Relaxed crystal structures

Co2NbAl (Fm-3m), relaxed in r2SCAN:
{"group": "Fm-3m", "cell": {"a": 5.935}, "sites": [["Co", "8c", 0.25, 0.25, 0.25], ["Nb", "4a", 0, 0, 0], ["Al", "4b", 0.5, 0.5, 0.5]]}

FeCo5Al4 (P4/mmm), relaxed in r2SCAN:
{"group": "P4/mmm", "cell": {"a": 2.829, "c": 14.227}, "sites": [["Fe", "1a", 0, 0, 0], ["Co", "1d", 0.5, 0.5, 0.5], ["Co", "2h", 0.5, 0.5, 0.0969], ["Co", "2h", 0.5, 0.5, 0.301], ["Al", "2g", 0, 0, 0.1998], ["Al", "2g", 0, 0, 0.4007]]}

Fe7Al3 (C2/m), relaxed in r2SCAN:
{"group": "C2/m", "cell": {"a": 13.132, "b": 3.8, "c": 5.115, "beta": 105.25}, "sites": [["Fe", "2a", 0, 0, 0], ["Fe", "4i", 0.1967, 0, 0.614], ["Fe", "4i", 0.4023, 0, 0.1775], ["Fe", "4i", 0.397, 0, 0.6798], ["Al", "2c", 0, 0, 0.5], ["Al", "4i", 0.2005, 0, 0.1234]]}

Fe2ReAl (P4/mmm), relaxed in r2SCAN:
{"group": "P4/mmm", "cell": {"a": 2.972, "c": 5.822}, "sites": [["Fe", "2g", 0, 0, 0.2492], ["Re", "1c", 0.5, 0.5, 0], ["Al", "1d", 0.5, 0.5, 0.5]]}

Co2TaAl (Fm-3m), relaxed in r2SCAN:
{"group": "Fm-3m", "cell": {"a": 5.921}, "sites": [["Co", "8c", 0.25, 0.25, 0.25], ["Ta", "4a", 0, 0, 0], ["Al", "4b", 0.5, 0.5, 0.5]]}

U2Os3Al (R-3m), relaxed in r2SCAN:
{"group": "R-3m", "cell": {"a": 5.565, "c": 11.599}, "sites": [["U", "6c", 0, 0, 0.3807], ["Os", "9d", 0.5, 0, 0.5], ["Al", "3a", 0, 0, 0]]}

Hf2Os3Al (R-3m), relaxed in r2SCAN:
{"group": "R-3m", "cell": {"a": 5.275, "c": 12.302}, "sites": [["Hf", "6c", 0, 0, 0.3756], ["Os", "9d", 0.5, 0, 0.5], ["Al", "3a", 0, 0, 0]]}

AlWCl8 (Cmcm), relaxed in r2SCAN:
{"group": "Cmcm", "cell": {"a": 7.929, "b": 17.16, "c": 8.444}, "sites": [["Al", "4c", 0, 0.1852, 0.25], ["W", "4c", 0, 0.3863, 0.25], ["Cl", "8f", 0, 0.1209, 0.0391], ["Cl", "8f", 0, 0.3666, 0.5146], ["Cl", "8g", 0.2107, 0.2711, 0.25], ["Cl", "8g", 0.2093, 0.4743, 0.25]]}
